Relaxed structures from a DFT study of the fcc Au(111) / bcc Mo(110) junction

They can include metastable forms and reference structures, such as a clean host or a free molecule. Learned potentials proposed many of the starting structures, and made any amorphous part.

The stack (Au70Mo75), relaxed in r2SCAN under constraints:
145
Lattice="7.7171 0 0 0 13.5043 0 0 0 34" pbc="T T F"
Au 6.115 0.29 6.5
Au 1.154 1.255 6.5
Au 3.91 2.219 6.5
Au 6.666 3.184 6.5
Au 1.705 4.148 6.5
Au 4.461 5.113 6.5
Au 7.217 6.077 6.5
Au 2.256 7.042 6.5
Au 5.012 8.007 6.5
Au 0.051 8.971 6.5
Au 2.807 9.936 6.5
Au 5.564 10.9 6.5
Au 0.603 11.865 6.5
Au 3.359 12.83 6.5
Au 4.451 0.618 8.862
Au 7.207 1.582 8.862
Au 2.246 2.547 8.862
Au 5.002 3.512 8.862
Au 0.041 4.476 8.862
Au 2.797 5.441 8.862
Au 5.553 6.405 8.862
Au 0.592 7.37 8.862
Au 3.348 8.335 8.862
Au 6.105 9.299 8.862
Au 1.144 10.264 8.862
Au 3.9 11.228 8.862
Au 6.656 12.193 8.862
Au 1.695 13.157 8.862
Au 0.075 0.013 11.193
Au 2.828 0.985 11.203
Au 5.576 1.948 11.217
Au 0.606 2.905 11.232
Au 3.352 3.858 11.241
Au 6.099 4.811 11.244
Au 1.128 5.763 11.241
Au 3.878 6.718 11.233
Au 6.631 7.677 11.223
Au 1.674 8.641 11.212
Au 4.441 9.611 11.204
Au 7.213 10.586 11.196
Au 2.266 11.563 11.19
Au 5.033 12.541 11.188
Au 6.171 0.352 13.544
Au 2.727 9.955 13.544
Au 5.527 10.93 13.524
Au 0.61 11.913 13.517
Au 3.397 12.89 13.521
Au 1.217 1.309 13.581
Au 3.968 2.265 13.618
Au 6.705 3.22 13.647
Au 7.151 6.099 13.645
Au 2.16 7.061 13.625
Au 4.902 8.025 13.599
Au 7.663 8.989 13.571
Au 1.713 4.177 13.659
Au 4.432 5.137 13.657
Au 0.952 10.334 15.926
Au 3.814 11.276 15.883
Au 6.683 12.221 15.886
Au 1.83 13.167 15.934
Au 4.651 0.611 15.983
Au 7.42 1.562 16.018
Au 2.426 2.537 16.042
Au 2.753 5.526 16.042
Au 5.418 6.512 16.03
Au 0.376 7.488 16.016
Au 3.085 8.447 15.998
Au 5.849 9.39 15.97
Au 5.121 3.53 16.053
Au 0.084 4.529 16.052
Mo 6.497 0.044 18.339
Mo 3.901 7.172 18.348
Mo 6.487 8.07 18.342
Mo 1.359 8.976 18.334
Mo 3.945 9.89 18.327
Mo 6.519 10.806 18.335
Mo 1.364 11.724 18.345
Mo 3.925 12.638 18.339
Mo 1.361 0.949 18.352
Mo 3.941 1.845 18.367
Mo 6.513 2.734 18.377
Mo 1.356 3.62 18.382
Mo 3.912 4.505 18.379
Mo 6.472 5.391 18.369
Mo 1.323 6.279 18.356
Mo 2.654 0.01 20.534
Mo 5.224 0.908 20.545
Mo 0.059 7.207 20.547
Mo 2.631 8.107 20.535
Mo 5.204 9.007 20.526
Mo 0.061 9.907 20.521
Mo 2.639 10.809 20.516
Mo 5.218 11.711 20.515
Mo 0.079 12.613 20.523
Mo 0.076 1.808 20.557
Mo 2.644 2.708 20.568
Mo 5.213 3.609 20.572
Mo 0.064 4.509 20.571
Mo 2.634 5.409 20.566
Mo 5.204 6.308 20.558
Mo 6.496 0 22.779
Mo 1.351 0.9 22.784
Mo 3.924 1.802 22.788
Mo 6.496 2.703 22.79
Mo 1.352 3.606 22.791
Mo 3.926 4.509 22.791
Mo 6.499 5.411 22.79
Mo 1.356 6.313 22.787
Mo 3.929 7.214 22.783
Mo 6.502 8.114 22.78
Mo 1.358 9.013 22.776
Mo 3.93 9.911 22.772
Mo 6.502 10.81 22.771
Mo 1.355 11.708 22.772
Mo 3.926 12.606 22.775
Mo 2.64 0.005 25.019
Mo 5.212 0.905 25.019
Mo 0.068 1.805 25.019
Mo 2.64 2.706 25.019
Mo 5.212 3.606 25.019
Mo 0.068 4.506 25.019
Mo 2.64 5.407 25.019
Mo 5.212 6.307 25.019
Mo 0.068 7.207 25.019
Mo 2.64 8.107 25.019
Mo 5.212 9.008 25.019
Mo 0.068 9.908 25.019
Mo 2.64 10.808 25.019
Mo 5.212 11.709 25.019
Mo 0.068 12.609 25.019
Mo 6.499 0.005 27.258
Mo 1.354 0.905 27.258
Mo 3.926 1.805 27.258
Mo 6.499 2.706 27.258
Mo 1.354 3.606 27.258
Mo 3.926 4.506 27.258
Mo 6.499 5.407 27.258
Mo 1.354 6.307 27.258
Mo 3.926 7.207 27.258
Mo 6.499 8.107 27.258
Mo 1.354 9.008 27.258
Mo 3.926 9.908 27.258
Mo 6.499 10.808 27.258
Mo 1.354 11.709 27.258
Mo 3.926 12.609 27.258

The stack (Au71Mo75), relaxed in r2SCAN under constraints:
146
Lattice="7.7171 0 0 0 13.5043 0 0 0 34" pbc="T T F"
Au 6.115 0.29 6.5
Au 1.154 1.255 6.5
Au 3.91 2.219 6.5
Au 6.666 3.184 6.5
Au 1.705 4.148 6.5
Au 4.461 5.113 6.5
Au 7.217 6.077 6.5
Au 2.256 7.042 6.5
Au 5.012 8.007 6.5
Au 0.051 8.971 6.5
Au 2.807 9.936 6.5
Au 5.564 10.9 6.5
Au 0.603 11.865 6.5
Au 3.359 12.83 6.5
Au 4.451 0.618 8.862
Au 7.207 1.582 8.862
Au 2.246 2.547 8.862
Au 5.002 3.512 8.862
Au 0.041 4.476 8.862
Au 2.797 5.441 8.862
Au 5.553 6.405 8.862
Au 0.592 7.37 8.862
Au 3.348 8.335 8.862
Au 6.105 9.299 8.862
Au 1.144 10.264 8.862
Au 3.9 11.228 8.862
Au 6.656 12.193 8.862
Au 1.695 13.157 8.862
Au 2.777 0.934 11.222
Au 5.533 1.898 11.209
Au 0.578 2.867 11.197
Au 3.343 3.839 11.188
Au 6.111 4.814 11.185
Au 1.161 5.79 11.189
Au 3.925 6.763 11.199
Au 6.685 7.729 11.212
Au 1.724 8.69 11.225
Au 4.476 9.647 11.235
Au 7.225 10.603 11.241
Au 2.253 11.559 11.242
Au 4.997 12.517 11.24
Au 0.026 13.477 11.233
Au 1.614 4.206 13.538
Au 4.406 5.157 13.535
Au 7.204 6.109 13.548
Au 6.026 0.374 13.613
Au 1.036 1.339 13.596
Au 3.784 2.299 13.574
Au 6.55 3.254 13.552
Au 2.284 7.066 13.574
Au 5.072 8.029 13.603
Au 0.126 8.998 13.625
Au 2.875 9.973 13.634
Au 5.604 10.951 13.635
Au 0.602 11.93 13.631
Au 3.311 12.907 13.624
Au 1.757 0.099 16.063
Au 4.341 1 16.055
Au 6.92 1.904 16.05
Au 1.775 2.807 16.05
Au 4.341 3.712 16.055
Au 6.901 4.616 16.062
Au 1.739 5.518 16.068
Au 4.294 6.42 16.073
Au 6.853 7.32 16.079
Au 1.7 8.219 16.088
Au 4.271 9.116 16.094
Au 6.849 10.013 16.094
Au 1.715 10.909 16.088
Au 4.301 11.806 16.079
Au 6.888 12.704 16.071
Mo 0.168 0.601 18.42
Mo 2.744 1.501 18.416
Mo 5.318 2.401 18.414
Mo 0.173 3.301 18.414
Mo 2.743 4.203 18.417
Mo 5.312 5.105 18.421
Mo 0.162 6.007 18.425
Mo 2.731 6.907 18.43
Mo 5.299 7.807 18.435
Mo 0.152 8.707 18.439
Mo 2.723 9.608 18.441
Mo 5.297 10.508 18.441
Mo 0.155 11.408 18.437
Mo 2.732 12.307 18.432
Mo 5.309 13.206 18.426
Mo 4.034 0.617 20.615
Mo 6.607 1.516 20.612
Mo 1.463 2.416 20.611
Mo 4.035 3.315 20.611
Mo 6.607 4.215 20.612
Mo 1.462 5.114 20.614
Mo 4.033 6.014 20.618
Mo 6.604 6.914 20.622
Mo 1.458 7.815 20.625
Mo 4.03 8.716 20.627
Mo 6.602 9.617 20.628
Mo 1.457 10.518 20.627
Mo 4.031 11.42 20.625
Mo 6.604 12.321 20.622
Mo 1.461 13.221 20.619
Mo 0.178 0.623 22.857
Mo 2.751 1.523 22.856
Mo 5.323 2.422 22.856
Mo 0.178 3.321 22.855
Mo 2.75 4.221 22.856
Mo 5.322 5.12 22.857
Mo 0.177 6.02 22.858
Mo 2.749 6.921 22.859
Mo 5.322 7.821 22.86
Mo 0.177 8.723 22.861
Mo 2.749 9.624 22.861
Mo 5.322 10.525 22.861
Mo 0.177 11.426 22.86
Mo 2.75 12.327 22.859
Mo 5.323 13.227 22.858
Mo 4.037 0.621 25.096
Mo 6.609 1.521 25.096
Mo 1.464 2.422 25.096
Mo 4.037 3.322 25.096
Mo 6.609 4.222 25.096
Mo 1.464 5.122 25.096
Mo 4.037 6.023 25.096
Mo 6.609 6.923 25.096
Mo 1.464 7.823 25.096
Mo 4.037 8.724 25.096
Mo 6.609 9.624 25.096
Mo 1.464 10.524 25.096
Mo 4.037 11.424 25.096
Mo 6.609 12.325 25.096
Mo 1.464 13.225 25.096
Mo 0.178 0.621 27.335
Mo 2.751 1.521 27.335
Mo 5.323 2.422 27.335
Mo 0.178 3.322 27.335
Mo 2.751 4.222 27.335
Mo 5.323 5.122 27.335
Mo 0.178 6.023 27.335
Mo 2.751 6.923 27.335
Mo 5.323 7.823 27.335
Mo 0.178 8.724 27.335
Mo 2.751 9.624 27.335
Mo 5.323 10.524 27.335
Mo 0.178 11.424 27.335
Mo 2.751 12.325 27.335
Mo 5.323 13.225 27.335

The stack (Au70Mo75), relaxed in r2SCAN under constraints:
145
Lattice="7.7171 0 0 0 13.5043 0 0 0 34" pbc="T T F"
Au 6.115 0.29 6.5
Au 1.154 1.255 6.5
Au 3.91 2.219 6.5
Au 6.666 3.184 6.5
Au 1.705 4.148 6.5
Au 4.461 5.113 6.5
Au 7.217 6.077 6.5
Au 2.256 7.042 6.5
Au 5.012 8.007 6.5
Au 0.051 8.971 6.5
Au 2.807 9.936 6.5
Au 5.564 10.9 6.5
Au 0.603 11.865 6.5
Au 3.359 12.83 6.5
Au 4.451 0.618 8.862
Au 7.207 1.582 8.862
Au 2.246 2.547 8.862
Au 5.002 3.512 8.862
Au 0.041 4.476 8.862
Au 2.797 5.441 8.862
Au 5.553 6.405 8.862
Au 0.592 7.37 8.862
Au 3.348 8.335 8.862
Au 6.105 9.299 8.862
Au 1.144 10.264 8.862
Au 3.9 11.228 8.862
Au 6.656 12.193 8.862
Au 1.695 13.157 8.862
Au 2.783 0.932 11.235
Au 5.535 1.889 11.222
Au 0.575 2.852 11.207
Au 3.339 3.822 11.196
Au 6.107 4.8 11.191
Au 1.159 5.78 11.191
Au 3.927 6.759 11.192
Au 6.69 7.733 11.196
Au 1.731 8.702 11.205
Au 4.485 9.665 11.217
Au 7.233 10.623 11.23
Au 2.262 11.578 11.24
Au 5.007 12.531 11.245
Au 0.035 13.483 11.243
Au 1.631 4.163 13.542
Au 4.406 5.132 13.528
Au 7.193 6.11 13.53
Au 2.273 7.09 13.542
Au 1.084 1.292 13.646
Au 3.828 2.248 13.612
Au 6.582 3.204 13.574
Au 5.063 8.062 13.565
Au 0.119 9.029 13.593
Au 2.874 9.994 13.622
Au 5.613 10.959 13.647
Au 6.07 0.336 13.667
Au 0.623 11.921 13.664
Au 3.346 12.882 13.672
Au 5.995 4.84 15.935
Au 1.146 5.783 15.903
Au 4.013 6.727 15.92
Au 0.364 2.946 16.026
Au 3.154 3.893 15.986
Au 6.861 7.669 15.967
Au 1.941 8.612 16.003
Au 4.682 9.56 16.027
Au 7.375 10.528 16.044
Au 7.671 0 16.075
Au 2.64 0.998 16.07
Au 5.343 1.983 16.053
Au 2.328 11.511 16.057
Au 4.996 12.503 16.07
Mo 3.765 8.1 18.349
Mo 6.339 0.85 18.4
Mo 1.188 1.737 18.392
Mo 3.764 2.629 18.381
Mo 6.346 3.529 18.366
Mo 1.208 4.437 18.358
Mo 3.776 5.35 18.363
Mo 6.336 6.267 18.364
Mo 1.185 7.185 18.351
Mo 6.352 9.01 18.358
Mo 1.224 9.912 18.365
Mo 3.806 10.807 18.372
Mo 6.379 11.697 18.383
Mo 1.225 12.583 18.395
Mo 3.782 13.469 18.402
Mo 5.05 4.467 20.549
Mo 7.627 5.368 20.539
Mo 2.489 6.271 20.534
Mo 5.067 7.173 20.538
Mo 7.644 8.074 20.544
Mo 2.488 0.868 20.591
Mo 5.056 1.768 20.583
Mo 7.625 2.669 20.571
Mo 2.478 3.567 20.56
Mo 2.5 8.974 20.55
Mo 5.073 9.874 20.561
Mo 7.644 10.773 20.573
Mo 2.498 11.672 20.583
Mo 5.068 12.571 20.59
Mo 7.637 13.472 20.593
Mo 6.351 0.871 22.811
Mo 1.207 1.773 22.809
Mo 3.78 2.674 22.806
Mo 6.352 3.575 22.801
Mo 1.207 4.475 22.797
Mo 3.777 5.373 22.793
Mo 6.347 6.271 22.792
Mo 1.201 7.169 22.792
Mo 3.772 8.067 22.794
Mo 6.345 8.966 22.798
Mo 1.201 9.865 22.802
Mo 3.774 10.766 22.805
Mo 6.347 11.667 22.809
Mo 1.204 12.569 22.811
Mo 3.777 13.472 22.812
Mo 2.49 0.868 25.04
Mo 5.062 1.768 25.04
Mo 7.634 2.668 25.04
Mo 2.49 3.569 25.04
Mo 5.062 4.469 25.04
Mo 7.634 5.369 25.04
Mo 2.49 6.269 25.04
Mo 5.062 7.17 25.04
Mo 7.634 8.07 25.04
Mo 2.49 8.97 25.04
Mo 5.062 9.871 25.04
Mo 7.634 10.771 25.04
Mo 2.49 11.671 25.04
Mo 5.062 12.571 25.04
Mo 7.634 13.472 25.04
Mo 6.348 0.868 27.278
Mo 1.203 1.768 27.278
Mo 3.776 2.668 27.278
Mo 6.348 3.569 27.278
Mo 1.203 4.469 27.278
Mo 3.776 5.369 27.278
Mo 6.348 6.269 27.278
Mo 1.203 7.17 27.278
Mo 3.776 8.07 27.278
Mo 6.348 8.97 27.278
Mo 1.203 9.871 27.278
Mo 3.776 10.771 27.278
Mo 6.348 11.671 27.278
Mo 1.203 12.571 27.278
Mo 3.776 13.472 27.278

The stack (Au69Mo75), relaxed in r2SCAN under constraints:
144
Lattice="7.7171 0 0 0 13.5043 0 0 0 34" pbc="T T F"
Au 6.115 0.29 6.5
Au 1.154 1.255 6.5
Au 3.91 2.219 6.5
Au 6.666 3.184 6.5
Au 1.705 4.148 6.5
Au 4.461 5.113 6.5
Au 7.217 6.077 6.5
Au 2.256 7.042 6.5
Au 5.012 8.007 6.5
Au 0.051 8.971 6.5
Au 2.807 9.936 6.5
Au 5.564 10.9 6.5
Au 0.603 11.865 6.5
Au 3.359 12.83 6.5
Au 4.451 0.618 8.862
Au 7.207 1.582 8.862
Au 2.246 2.547 8.862
Au 5.002 3.512 8.862
Au 0.041 4.476 8.862
Au 2.797 5.441 8.862
Au 5.553 6.405 8.862
Au 0.592 7.37 8.862
Au 3.348 8.335 8.862
Au 6.105 9.299 8.862
Au 1.144 10.264 8.862
Au 3.9 11.228 8.862
Au 6.656 12.193 8.862
Au 1.695 13.157 8.862
Au 2.77 0.936 11.218
Au 5.537 1.904 11.217
Au 0.577 2.872 11.21
Au 3.36 3.846 11.193
Au 6.13 4.809 11.203
Au 1.172 5.787 11.188
Au 3.939 6.759 11.195
Au 6.687 7.73 11.205
Au 1.718 8.693 11.216
Au 4.464 9.645 11.234
Au 7.207 10.604 11.236
Au 2.237 11.558 11.239
Au 4.982 12.517 11.234
Au 0.015 13.477 11.229
Au 1.649 4.188 13.543
Au 4.486 5.169 13.541
Au 2.317 7.078 13.539
Au 5.991 0.326 13.602
Au 1.019 1.307 13.592
Au 3.788 2.262 13.557
Au 6.616 3.262 13.612
Au 7.284 6.098 13.553
Au 5.093 8.009 13.599
Au 0.106 8.995 13.609
Au 2.839 9.95 13.639
Au 5.552 10.91 13.638
Au 0.549 11.895 13.63
Au 3.265 12.859 13.62
Au 4.808 3.568 15.895
Au 2.801 5.413 15.879
Au 4.156 0.758 15.967
Au 6.858 1.703 15.978
Au 1.711 2.791 15.981
Au 5.939 6.171 15.987
Au 0.799 7.306 15.965
Au 3.543 8.231 15.982
Au 6.232 9.203 15.998
Au 1.197 10.3 16.006
Au 3.888 11.275 16.007
Au 6.562 12.252 15.991
Au 1.495 13.319 15.979
Mo 7.656 0.362 18.297
Mo 2.531 1.298 18.259
Mo 5.125 2.181 18.289
Mo 7.701 3.138 18.279
Mo 2.56 4.018 18.31
Mo 5.114 4.918 18.327
Mo 7.688 5.794 18.267
Mo 2.536 6.747 18.297
Mo 5.128 7.624 18.269
Mo 7.711 8.548 18.322
Mo 2.56 9.427 18.306
Mo 5.119 10.307 18.319
Mo 7.665 11.2 18.321
Mo 2.502 12.096 18.299
Mo 5.077 12.983 18.284
Mo 3.811 0.406 20.481
Mo 6.388 1.307 20.474
Mo 1.24 2.215 20.462
Mo 3.819 3.102 20.482
Mo 6.399 4.01 20.479
Mo 1.264 4.911 20.48
Mo 3.84 5.817 20.486
Mo 6.419 6.705 20.474
Mo 1.266 7.609 20.487
Mo 3.841 8.511 20.498
Mo 6.402 9.405 20.503
Mo 1.257 10.312 20.511
Mo 3.822 11.212 20.502
Mo 6.388 12.112 20.504
Mo 1.245 13.016 20.488
Mo 7.689 0.414 22.723
Mo 2.543 1.309 22.725
Mo 5.115 2.211 22.721
Mo 7.688 3.109 22.721
Mo 2.541 4.009 22.719
Mo 5.115 4.91 22.72
Mo 7.686 5.809 22.724
Mo 2.539 6.708 22.726
Mo 5.112 7.61 22.73
Mo 7.683 8.508 22.729
Mo 2.539 9.41 22.73
Mo 5.111 10.312 22.732
Mo 7.685 11.214 22.729
Mo 2.542 12.116 22.729
Mo 5.115 13.017 22.726
Mo 3.828 0.41 24.963
Mo 6.4 1.31 24.963
Mo 1.255 2.21 24.963
Mo 3.828 3.111 24.963
Mo 6.4 4.011 24.963
Mo 1.255 4.911 24.963
Mo 3.828 5.811 24.963
Mo 6.4 6.712 24.963
Mo 1.255 7.612 24.963
Mo 3.828 8.512 24.963
Mo 6.4 9.413 24.963
Mo 1.255 10.313 24.963
Mo 3.828 11.213 24.963
Mo 6.4 12.113 24.963
Mo 1.255 13.014 24.963
Mo 7.686 0.41 27.202
Mo 2.541 1.31 27.202
Mo 5.114 2.21 27.202
Mo 7.686 3.111 27.202
Mo 2.541 4.011 27.202
Mo 5.114 4.911 27.202
Mo 7.686 5.811 27.202
Mo 2.541 6.712 27.202
Mo 5.114 7.612 27.202
Mo 7.686 8.512 27.202
Mo 2.541 9.413 27.202
Mo 5.114 10.313 27.202
Mo 7.686 11.213 27.202
Mo 2.541 12.113 27.202
Mo 5.114 13.014 27.202

The stack (Au68Mo75), relaxed in r2SCAN under constraints:
143
Lattice="7.7171 0 0 0 13.5043 0 0 0 34" pbc="T T F"
Au 6.115 0.29 6.5
Au 1.154 1.255 6.5
Au 3.91 2.219 6.5
Au 6.666 3.184 6.5
Au 1.705 4.148 6.5
Au 4.461 5.113 6.5
Au 7.217 6.077 6.5
Au 2.256 7.042 6.5
Au 5.012 8.007 6.5
Au 0.051 8.971 6.5
Au 2.807 9.936 6.5
Au 5.564 10.9 6.5
Au 0.603 11.865 6.5
Au 3.359 12.83 6.5
Au 4.451 0.618 8.862
Au 7.207 1.582 8.862
Au 2.246 2.547 8.862
Au 5.002 3.512 8.862
Au 0.041 4.476 8.862
Au 2.797 5.441 8.862
Au 5.553 6.405 8.862
Au 0.592 7.37 8.862
Au 3.348 8.335 8.862
Au 6.105 9.299 8.862
Au 1.144 10.264 8.862
Au 3.9 11.228 8.862
Au 6.656 12.193 8.862
Au 1.695 13.157 8.862
Au 2.794 0.945 11.234
Au 5.54 1.912 11.237
Au 0.571 2.863 11.232
Au 3.324 3.835 11.227
Au 6.091 4.803 11.224
Au 1.121 5.766 11.206
Au 3.915 6.745 11.197
Au 6.666 7.709 11.204
Au 1.725 8.684 11.191
Au 4.479 9.648 11.213
Au 7.237 10.608 11.202
Au 2.279 11.568 11.215
Au 5.025 12.534 11.222
Au 0.05 13.499 11.222
Au 2.214 7.083 13.525
Au 6.123 0.283 13.616
Au 1.131 1.248 13.629
Au 3.836 2.239 13.608
Au 6.559 3.232 13.609
Au 1.55 4.199 13.583
Au 4.348 5.187 13.565
Au 7.111 6.209 13.623
Au 4.997 8.114 13.605
Au 0.148 8.994 13.567
Au 2.829 9.958 13.632
Au 5.647 10.881 13.595
Au 0.66 11.851 13.577
Au 3.407 12.798 13.606
Au 2.098 2.648 15.946
Au 4.764 3.666 15.927
Au 7.395 4.708 15.943
Au 2.321 5.629 15.921
Au 5.049 6.655 15.946
Au 6.826 12.035 15.946
Au 1.78 12.992 15.949
Au 4.44 0.6 15.957
Au 7.137 1.614 15.956
Au 2.124 8.53 15.97
Au 6.624 9.118 15.982
Au 4.066 10.962 15.955
Mo 0.677 0.672 18.238
Mo 5.763 2.458 18.238
Mo 0.602 3.342 18.214
Mo 3.196 4.255 18.213
Mo 5.775 5.162 18.216
Mo 0.645 6.108 18.209
Mo 3.225 7.004 18.183
Mo 5.793 10.59 18.204
Mo 0.684 11.462 18.211
Mo 3.258 12.39 18.229
Mo 5.82 13.284 18.242
Mo 3.209 1.56 18.258
Mo 5.796 7.882 18.298
Mo 0.623 8.791 18.25
Mo 3.211 9.685 18.268
Mo 4.515 0.673 20.44
Mo 7.077 1.575 20.431
Mo 1.925 2.479 20.427
Mo 4.491 3.379 20.425
Mo 7.067 4.279 20.41
Mo 1.914 5.191 20.383
Mo 4.49 6.069 20.424
Mo 7.069 6.979 20.423
Mo 1.932 7.878 20.433
Mo 4.506 8.781 20.422
Mo 7.085 9.683 20.444
Mo 1.949 10.574 20.421
Mo 4.522 11.486 20.438
Mo 7.102 12.366 20.408
Mo 1.942 13.274 20.432
Mo 0.646 0.675 22.661
Mo 3.219 1.579 22.664
Mo 5.795 2.479 22.661
Mo 0.65 3.382 22.655
Mo 3.221 4.275 22.663
Mo 5.793 5.179 22.659
Mo 0.648 6.074 22.661
Mo 3.218 6.975 22.655
Mo 5.792 7.875 22.666
Mo 0.647 8.779 22.665
Mo 3.219 9.679 22.668
Mo 5.793 10.581 22.661
Mo 0.648 11.482 22.669
Mo 3.218 12.378 22.664
Mo 5.792 13.284 22.669
Mo 4.506 0.676 24.9
Mo 7.078 1.577 24.9
Mo 1.934 2.477 24.9
Mo 4.506 3.377 24.9
Mo 7.078 4.277 24.9
Mo 1.934 5.178 24.9
Mo 4.506 6.078 24.9
Mo 7.078 6.978 24.9
Mo 1.934 7.879 24.9
Mo 4.506 8.779 24.9
Mo 7.078 9.679 24.9
Mo 1.934 10.579 24.9
Mo 4.506 11.48 24.9
Mo 7.078 12.38 24.9
Mo 1.934 13.28 24.9
Mo 0.647 0.676 27.139
Mo 3.22 1.577 27.139
Mo 5.792 2.477 27.139
Mo 0.647 3.377 27.139
Mo 3.22 4.277 27.139
Mo 5.792 5.178 27.139
Mo 0.647 6.078 27.139
Mo 3.22 6.978 27.139
Mo 5.792 7.879 27.139
Mo 0.647 8.779 27.139
Mo 3.22 9.679 27.139
Mo 5.792 10.579 27.139
Mo 0.647 11.48 27.139
Mo 3.22 12.38 27.139
Mo 5.792 13.28 27.139

The stack (Au70Mo74), relaxed in r2SCAN under constraints:
144
Lattice="7.7171 0 0 0 13.5043 0 0 0 34" pbc="T T F"
Au 6.115 0.29 6.5
Au 1.154 1.255 6.5
Au 3.91 2.219 6.5
Au 6.666 3.184 6.5
Au 1.705 4.148 6.5
Au 4.461 5.113 6.5
Au 7.217 6.077 6.5
Au 2.256 7.042 6.5
Au 5.012 8.007 6.5
Au 0.051 8.971 6.5
Au 2.807 9.936 6.5
Au 5.564 10.9 6.5
Au 0.603 11.865 6.5
Au 3.359 12.83 6.5
Au 4.451 0.618 8.862
Au 7.207 1.582 8.862
Au 2.246 2.547 8.862
Au 5.002 3.512 8.862
Au 0.041 4.476 8.862
Au 2.797 5.441 8.862
Au 5.553 6.405 8.862
Au 0.592 7.37 8.862
Au 3.348 8.335 8.862
Au 6.105 9.299 8.862
Au 1.144 10.264 8.862
Au 3.9 11.228 8.862
Au 6.656 12.193 8.862
Au 1.695 13.157 8.862
Au 2.778 0.928 11.218
Au 5.531 1.888 11.208
Au 0.581 2.864 11.201
Au 3.357 3.835 11.203
Au 6.121 4.814 11.191
Au 1.181 5.791 11.181
Au 3.936 6.769 11.193
Au 6.69 7.75 11.203
Au 1.715 8.706 11.217
Au 4.468 9.665 11.237
Au 2.245 11.557 11.239
Au 4.995 12.505 11.242
Au 0.023 13.468 11.226
Au 7.205 10.608 11.259
Au 6.572 3.204 13.54
Au 1.66 4.184 13.524
Au 4.466 5.165 13.532
Au 7.268 6.151 13.495
Au 2.317 7.124 13.531
Au 6.033 0.303 13.605
Au 1.055 1.273 13.578
Au 3.807 2.235 13.579
Au 5.095 8.092 13.574
Au 0.605 11.881 13.642
Au 3.324 12.822 13.63
Au 0.103 9.043 13.667
Au 2.883 9.973 13.658
Au 5.585 10.925 13.749
Au 7.625 4.526 15.875
Au 2.791 5.491 15.87
Au 5.728 6.493 15.861
Au 4.282 0.668 15.977
Au 6.965 1.71 15.977
Au 1.996 2.644 15.95
Au 4.775 3.581 15.963
Au 0.782 7.401 15.955
Au 3.614 8.32 16.017
Au 1.37 10.314 16.034
Au 6.709 12.333 16.032
Au 1.64 13.275 15.987
Au 6.319 9.451 16.34
Au 4.13 11.18 16.309
Mo 0.089 0.375 18.321
Mo 2.68 1.295 18.299
Mo 5.265 2.122 18.296
Mo 0.15 3.117 18.293
Mo 2.745 4.041 18.296
Mo 5.311 5.042 18.288
Mo 0.161 5.878 18.317
Mo 2.727 6.812 18.33
Mo 5.269 7.667 18.334
Mo 2.611 12.106 18.348
Mo 5.26 13.003 18.338
Mo 0.206 8.596 18.375
Mo 2.717 9.476 18.372
Mo 0.09 11.227 18.353
Mo 3.976 0.422 20.503
Mo 6.557 1.334 20.498
Mo 1.409 2.24 20.484
Mo 3.997 3.137 20.463
Mo 6.56 4.04 20.46
Mo 1.433 4.94 20.479
Mo 4.007 5.845 20.49
Mo 6.588 6.754 20.499
Mo 1.446 7.643 20.528
Mo 4.021 8.565 20.521
Mo 6.572 9.453 20.518
Mo 3.989 11.235 20.517
Mo 6.539 12.121 20.518
Mo 1.402 13.043 20.523
Mo 1.421 10.348 20.552
Mo 0.145 0.44 22.74
Mo 2.715 1.346 22.729
Mo 5.285 2.244 22.732
Mo 0.139 3.142 22.729
Mo 2.714 4.04 22.73
Mo 5.284 4.938 22.73
Mo 0.134 5.837 22.728
Mo 2.702 6.742 22.74
Mo 5.276 7.634 22.747
Mo 0.123 8.545 22.744
Mo 2.721 12.142 22.743
Mo 5.286 13.053 22.747
Mo 2.708 9.44 22.754
Mo 5.279 10.344 22.754
Mo 0.137 11.247 22.753
Mo 3.996 0.44 24.977
Mo 6.568 1.34 24.977
Mo 1.423 2.24 24.977
Mo 3.996 3.141 24.977
Mo 6.568 4.041 24.977
Mo 1.423 4.941 24.977
Mo 3.996 5.842 24.977
Mo 6.568 6.742 24.977
Mo 1.423 7.642 24.977
Mo 3.996 8.542 24.977
Mo 6.568 9.443 24.977
Mo 1.423 10.343 24.977
Mo 3.996 11.243 24.977
Mo 6.568 12.144 24.977
Mo 1.423 13.044 24.977
Mo 0.137 0.44 27.216
Mo 2.71 1.34 27.216
Mo 5.282 2.24 27.216
Mo 0.137 3.141 27.216
Mo 2.71 4.041 27.216
Mo 5.282 4.941 27.216
Mo 0.137 5.842 27.216
Mo 2.71 6.742 27.216
Mo 5.282 7.642 27.216
Mo 0.137 8.542 27.216
Mo 2.71 9.443 27.216
Mo 5.282 10.343 27.216
Mo 0.137 11.243 27.216
Mo 2.71 12.144 27.216
Mo 5.282 13.044 27.216
